Relaxed surfaces of Cs2SnI6 (Fm-3m)

Miller indices refer to the conventional cell with roughly a = 11.6 Å. A slab's termination, or an adsorbate's site, needn't be the most stable one. Unless it was free, the lattice is the bulk crystal's, which may come from another functional.

A (111) slab (4 Cs, 12 I and 2 Sn atoms), relaxed in r2SCAN+rVV10:
18
Lattice="8.2118 0 0 -4.1059 7.1116 0 0 0 26.4373" pbc="T T F"
I 0 2.368 8.195
I -2.055 5.928 8.195
I 2.055 5.928 8.195
Cs 4.106 2.371 8.435
Sn 0 0 9.807
I 2.012 1.162 11.524
I 6.2 1.162 11.524
Cs 0 4.741 11.538
I 4.106 4.788 11.524
Cs 0 0 14.899
I -2.012 3.579 14.913
I 2.012 3.579 14.913
I 0 7.064 14.913
Sn 0 4.741 16.63
Cs 4.106 2.371 18.002
I 0 2.373 18.243
I -2.051 5.925 18.243
I 2.051 5.925 18.243

A (331) slab (8 Cs, 24 I and 4 Sn atoms), relaxed in r2SCAN+rVV10:
36
Lattice="8.2118 0 0 4.1059 17.8971 0 0 0 28.3274" pbc="T T F"
I 2.084 1.456 8.197
I 6.128 1.456 8.197
I 8.212 4.716 9.517
Cs 4.106 4.618 9.71
Sn 8.212 1.892 10.072
I 4.106 17.001 10.823
I 2.046 7.999 10.915
I 6.166 7.999 10.915
Cs 8.212 17.223 10.923
I 1.993 2.375 12.15
I 6.219 2.375 12.15
I 4.106 11.292 12.17
Cs 8.212 11.152 12.402
Sn 4.106 8.494 12.832
I 6.213 14.595 13.446
I 10.211 14.595 13.446
Cs 8.212 5.622 13.533
I 4.106 5.701 13.525
Cs 8.212 0.03 14.794
I 8.212 17.848 14.803
I 2.107 8.954 14.881
I 6.105 8.954 14.881
Sn 8.212 15.055 15.495
Cs 4.106 12.397 15.925
I 1.993 3.276 16.177
I 6.219 3.276 16.177
I 8.212 12.257 16.157
Cs 4.106 6.326 17.404
I 6.152 15.55 17.412
I 10.272 15.55 17.412
I 8.212 6.548 17.504
Sn 8.212 3.76 18.255
Cs 4.106 1.033 18.617
I 8.212 0.936 18.81
I 2.084 4.196 20.13
I 6.128 4.196 20.13

A (110) slab (6 Cs, 18 I and 3 Sn atoms), relaxed in r2SCAN+rVV10:
27
Lattice="8.2118 0 0 0 11.6132 0 0 0 28.6548" pbc="T T F"
I 2.086 0 8.213
I 6.125 0 8.213
Sn 0 0 10.135
I 0 2.881 10.237
I 0 8.733 10.237
Cs 4.106 2.7 10.398
Cs 4.106 8.914 10.398
I 1.992 0 12.271
I 6.22 0 12.271
I 2.084 5.807 12.28
I 6.128 5.807 12.28
Cs 0 2.891 14.327
I 4.106 2.933 14.327
Sn 4.106 5.807 14.327
Cs 0 8.722 14.327
I 4.106 8.68 14.327
I 1.992 0 16.384
I 6.22 0 16.384
I 2.084 5.807 16.374
I 6.128 5.807 16.374
Cs 4.106 2.7 18.256
Cs 4.106 8.914 18.256
I 0 2.881 18.418
I 0 8.733 18.418
Sn 0 0 18.52
I 2.086 0 20.442
I 6.125 0 20.442

A (211) slab (10 Cs, 30 I and 5 Sn atoms), relaxed in r2SCAN+rVV10:
45
Lattice="8.2118 0 0 0 20.1147 0 0 0 30.6032" pbc="T T F"
I 0 1.533 8.03
Cs 4.106 1.281 8.442
I 2.02 18.316 9.371
I 6.192 18.316 9.371
Sn 0 20.076 10.449
I 4.106 15.05 10.6
Cs 0 15.101 10.855
I 2.026 1.624 11.62
I 6.186 1.624 11.62
I 2.056 11.722 11.822
I 6.156 11.722 11.822
Sn 4.106 13.379 12.933
Cs 4.106 18.414 12.916
I 0 18.495 12.869
I 0 8.456 13.026
Cs 4.106 8.466 13.246
I 2.03 5.088 14.048
I 6.181 5.088 14.048
I 2.091 15.061 14.143
I 6.121 15.061 14.143
Cs 0 1.725 15.201
I 4.106 1.625 15.262
Sn 0 6.705 15.302
I 4.106 11.785 15.342
Cs 0 11.685 15.402
I 2.091 18.464 16.46
I 6.121 18.464 16.46
I 2.03 8.322 16.556
I 6.181 8.322 16.556
Cs 4.106 4.944 17.357
I 0 4.954 17.577
Sn 4.106 0.031 17.67
I 0 15.03 17.734
Cs 4.106 15.11 17.687
I 2.056 1.688 18.781
I 6.156 1.688 18.781
I 2.026 11.786 18.983
I 6.186 11.786 18.983
Cs 0 18.424 19.748
I 4.106 18.474 20.004
Sn 0 13.448 20.154
I 2.02 15.209 21.232
I 6.192 15.209 21.232
Cs 4.106 12.129 22.161
I 0 11.877 22.573

A (210) slab (8 Cs, 24 I and 4 Sn atoms), relaxed in r2SCAN+rVV10:
36
Lattice="11.6132 0 0 -5.8066 12.984 0 0 0 29.3097" pbc="T T F"
I -0.2 1.275 8.148
I 5.757 10.341 9.539
Cs 8.631 3.517 9.786
I -2.981 12.972 10.722
Sn 5.783 12.974 10.663
I 5.908 6.487 10.764
I 2.869 12.859 10.859
I -0.057 2.545 12.029
I 5.81 2.579 12.187
Cs -3.122 9.273 12.226
Cs 3.115 9.176 12.267
Sn 5.814 5.19 13.337
I 8.714 5.21 13.324
I 2.96 5.25 13.302
I -0.037 11.598 13.355
I 5.799 11.779 13.358
Cs 2.845 1.328 14.588
I -0.044 7.818 14.615
Cs 8.769 1.269 14.722
I 5.851 7.763 14.695
I 0.007 3.802 15.952
I 5.843 3.983 15.954
I 2.847 10.33 16.008
I -2.907 10.371 15.986
Sn -0.007 10.391 15.972
Cs 2.692 6.405 17.043
I 5.804 0.018 17.123
Cs -2.685 6.308 17.084
I 0.057 0.052 17.28
I 2.937 2.722 18.451
I -0.101 9.094 18.546
Sn 0.024 2.607 18.647
I 8.787 2.609 18.588
Cs -2.825 12.064 19.524
I 0.05 5.24 19.771
I 0.2 1.322 21.161

A (100) slab (6 Cs, 18 I and 3 Sn atoms), relaxed in r2SCAN+rVV10:
27
Lattice="8.2118 0 0 0 8.2118 0 0 0 33.7998" pbc="T T F"
I 4.106 4.106 8.141
Cs 4.106 0 8.653
Sn 4.106 4.106 11.039
I 2.063 2.084 11.093
I 6.149 2.084 11.093
I 2.063 6.128 11.093
I 6.149 6.128 11.093
I 4.106 4.106 13.924
I 0 0 14.025
Cs 4.106 0 14.001
Cs 0 4.106 13.992
Sn 0 0 16.9
I 2.031 2.033 16.9
I 6.181 2.033 16.9
I 2.031 6.179 16.9
I 6.181 6.179 16.9
I 0 0 19.775
Cs 4.106 0 19.799
Cs 0 4.106 19.808
I 4.106 4.106 19.876
I 2.063 2.084 22.707
I 6.149 2.084 22.707
I 2.063 6.128 22.707
I 6.149 6.128 22.707
Sn 4.106 4.106 22.761
Cs 4.106 0 25.147
I 4.106 4.106 25.659
